Relaxed structures: R-3m PdCoO2(01-12) on F-43m InSb(100)

5 cells of PdCoO2(01-12) on 4 of InSb(100), with [20-2-1] along [001]; the film is strained by +3.6% and −4.8% in the plane and +1.3% along its normal. The learned potential PET-MAD placed the film on the substrate, for up to three pairs of terminations. DFT then relaxed up to 6 Å on each side of the interface, with the rest of the substrate held and the rest of the film rigid, and the same atoms of each slab alone.

The strained slab of R-3m PdCoO2(01-12) alone (25 Co, 50 O and 25 Pd atoms), relaxed in r2SCAN+rVV10:
100
Lattice="4.6157 4.6157 0 -9.2313 9.2313 0 0 0 24" pbc="T T F"
O -0.033 2.871 6.672
O -0.956 5.64 6.673
O -1.88 8.409 6.673
O -8.342 9.332 6.673
O -2.802 11.179 6.672
Co -0.499 1.177 7.264
Pd 1.708 3.451 7.314
Co -1.423 3.946 7.264
Pd 0.785 6.22 7.314
Co -2.346 6.715 7.264
Pd -5.677 7.144 7.314
Pd -0.138 8.99 7.314
Co -3.269 9.485 7.264
Pd -6.601 9.913 7.314
Co -4.192 12.254 7.264
O -2.022 2.208 7.811
O 3.518 4.054 7.811
O -2.945 4.977 7.811
O -3.868 7.747 7.811
O -4.792 10.515 7.811
O -0.062 1.322 9.052
O -0.985 4.091 9.052
O -1.909 6.861 9.052
O -2.832 9.63 9.052
O -3.755 12.399 9.052
Pd 1.707 1.911 9.633
Co -1.523 2.374 9.615
Co 4.016 4.22 9.615
Pd 0.784 4.681 9.633
Co -2.446 5.143 9.615
Pd -0.139 7.45 9.633
Co -3.369 7.912 9.615
Pd -6.601 8.373 9.633
Pd -1.062 10.22 9.633
Co -4.292 10.682 9.615
O -2.984 3.425 10.202
O 2.555 5.271 10.202
O -3.907 6.194 10.202
O -4.83 8.964 10.202
O -5.753 11.733 10.202
O -1.001 2.547 11.425
O -1.924 5.317 11.425
O -2.847 8.086 11.425
O -3.77 10.855 11.425
O -4.693 13.625 11.425
Pd 0.771 3.134 12.001
Co -2.461 3.6 12.002
Co 3.078 5.446 12.002
Pd -0.152 5.903 12.001
Co -3.384 6.37 12.002
Pd -6.614 6.826 12.001
Pd -1.075 8.672 12.001
Co -4.307 9.139 12.002
Pd -7.537 9.596 12.001
Co -5.23 11.908 12.002
O 2.541 3.729 12.576
O -3.921 4.652 12.576
O 1.617 6.498 12.576
O -4.845 7.421 12.576
O -5.768 10.191 12.576
O -1.941 3.773 13.8
O 3.598 5.62 13.8
O -2.864 6.543 13.8
O -3.787 9.312 13.8
O -4.71 12.082 13.8
Pd 0.757 1.594 14.358
Co 3.065 3.904 14.389
Pd -0.166 4.363 14.358
Co -3.397 4.827 14.389
Co 2.142 6.673 14.389
Pd -1.089 7.133 14.358
Co -4.32 7.596 14.389
Pd -7.551 8.056 14.358
Pd -2.013 9.902 14.358
Co -5.243 10.366 14.389
O 1.606 4.957 14.951
O -4.856 5.88 14.951
O 0.683 7.726 14.951
O -5.779 8.649 14.951
O -6.702 11.418 14.951
O -1.977 2.223 16.209
O 3.562 4.069 16.209
O -2.9 4.992 16.209
O -3.823 7.762 16.209
O -4.746 10.531 16.209
Pd -0.157 2.829 16.677
Co 2.032 5.098 16.738
Pd -1.08 5.598 16.677
Co -4.43 6.021 16.738
Co 1.109 7.867 16.738
Pd -2.003 8.367 16.677
Co -5.353 8.79 16.738
Pd -8.465 9.291 16.677
Pd -2.927 11.137 16.677
Co -6.276 11.559 16.738
O 1.576 3.407 17.337
O 0.652 6.177 17.337
O -5.809 7.1 17.337
O -0.271 8.946 17.337
O -6.733 9.869 17.337

The interface (25 Co, 28 In, 50 O, 25 Pd and 28 Sb atoms), relaxed in r2SCAN+rVV10:
156
Lattice="4.6157 4.6157 0 -9.2313 9.2313 0 0 0 48" pbc="T T F"
Sb 0.006 2.305 6.935
Sb -4.61 6.92 6.935
In 0.005 0.554 9.043
In 0.006 4.045 9.047
In -4.611 5.17 9.043
In -4.609 8.661 9.047
Sb -2.301 4.619 10.571
Sb 2.311 4.62 10.573
Sb -6.917 9.235 10.571
Sb -2.305 9.236 10.573
In -2.288 6.929 12.232
In 2.287 6.929 12.23
In -6.903 11.545 12.232
In -2.329 11.545 12.23
Sb 0 2.308 13.854
Sb -4.616 6.923 13.854
Sb 0 6.923 13.854
Sb -4.616 11.539 13.854
In 0 0 15.485
In -4.616 4.616 15.485
In 0 4.616 15.485
In -4.616 9.231 15.485
Sb -2.308 4.616 17.117
Sb 2.308 4.616 17.117
Sb -6.923 9.231 17.117
Sb -2.308 9.231 17.117
In -2.308 2.308 18.749
In 2.308 2.308 18.749
In -6.923 6.923 18.749
In -2.308 6.924 18.749
Sb 0 2.308 20.381
Sb -4.616 6.923 20.381
Sb 0 6.923 20.381
Sb -4.616 11.539 20.381
In 0 0 22.013
In -4.616 4.616 22.013
In 0 4.616 22.013
In -4.616 9.231 22.013
Sb -2.308 4.616 23.645
Sb 2.308 4.616 23.645
Sb -6.923 9.231 23.645
Sb -2.308 9.231 23.645
In -2.523 11.584 25.24
In 2.215 2.277 25.27
In -2.18 6.895 25.297
In 2.235 6.931 25.336
Sb -4.692 7.009 26.672
Sb -0.008 2.494 27.007
Sb -4.762 11.441 26.964
Sb 0.006 6.774 27.127
In 3.949 4.683 28.256
In -3.543 9.14 28.358
Sb -2.821 4.119 28.524
In -0.85 9.789 28.726
In 1.01 4.585 28.809
Sb -6.378 8.343 29.051
O -1.111 2.246 30.318
O -3.01 7.76 30.303
O -3.914 10.546 30.296
O -4.815 13.361 30.314
O -2.032 5.055 30.362
Co -2.55 3.304 30.898
Co 2.963 5.183 30.927
Co -3.508 6.065 30.949
Co -4.472 8.834 30.906
Pd 0.617 2.852 31.02
Pd -0.261 5.605 31.014
Pd -1.234 8.341 31.047
Pd -7.697 9.416 31.038
Pd -2.127 11.106 30.986
Co -5.304 11.629 30.966
O 2.442 3.442 31.546
O 1.522 6.225 31.546
O -4.027 4.332 31.567
O -4.963 7.117 31.568
O -5.877 9.949 31.577
O -2.032 3.486 32.8
O 3.501 5.345 32.761
O -2.969 6.259 32.758
O -3.883 9.033 32.765
O -4.804 11.808 32.756
Co 2.965 3.628 33.342
Co -3.496 4.534 33.349
Co 2.04 6.394 33.348
Pd 0.645 1.321 33.383
Pd -0.275 4.072 33.401
Pd -1.201 6.846 33.366
Co -4.422 7.314 33.351
Pd -7.652 7.776 33.359
Pd -2.129 9.627 33.375
Co -5.338 10.089 33.356
O 1.507 4.67 33.939
O -4.962 5.597 33.94
O 0.575 7.44 33.944
O -5.88 8.371 33.942
O -6.804 11.142 33.944
O 3.487 3.798 35.156
O -2.976 4.721 35.16
O 2.562 6.565 35.158
O -3.898 7.49 35.157
O -4.82 10.259 35.161
Pd -0.282 2.537 35.737
Co 2.025 4.85 35.738
Pd -1.205 5.306 35.737
Co -4.437 5.773 35.738
Co 1.101 7.619 35.738
Pd -2.128 8.076 35.737
Co -5.361 8.542 35.738
Pd -8.59 8.999 35.737
Pd -3.052 10.845 35.737
Co -6.284 11.312 35.738
O 1.487 3.132 36.313
O 0.564 5.901 36.313
O -5.898 6.824 36.313
O -0.359 8.671 36.313
O -6.821 9.594 36.313
O -2.994 3.177 37.537
O 2.544 5.023 37.537
O -3.918 5.946 37.537
O -4.841 8.715 37.537
O -5.764 11.485 37.537
Pd -0.296 0.997 38.095
Co 2.012 3.307 38.125
Pd -1.22 3.766 38.095
Co 1.089 6.077 38.125
Pd -2.143 6.536 38.095
Co -5.373 7 38.125
Co 0.166 8.846 38.125
Pd -3.066 9.305 38.095
Co -6.296 9.769 38.125
Pd -3.989 12.075 38.095
O 1.476 1.59 38.688
O 0.553 4.36 38.688
O -0.37 7.129 38.688
O -6.832 8.052 38.688
O -1.293 9.899 38.688
O 2.509 3.472 39.945
O -3.953 4.396 39.945
O 1.585 6.242 39.945
O -4.877 7.165 39.945
O -5.8 9.934 39.945
Pd -1.21 2.232 40.413
Pd -2.134 5.001 40.413
Pd -3.057 7.771 40.413
Pd -3.98 10.54 40.413
Pd -4.903 13.309 40.413
Co 0.979 4.501 40.475
Co 0.055 7.27 40.475
Co -6.407 8.193 40.475
Co -0.868 10.04 40.475
Co -7.33 10.963 40.475
O 0.522 2.81 41.073
O -0.401 5.58 41.073
O -1.324 8.349 41.073
O -7.786 9.272 41.073
O -2.247 11.119 41.073
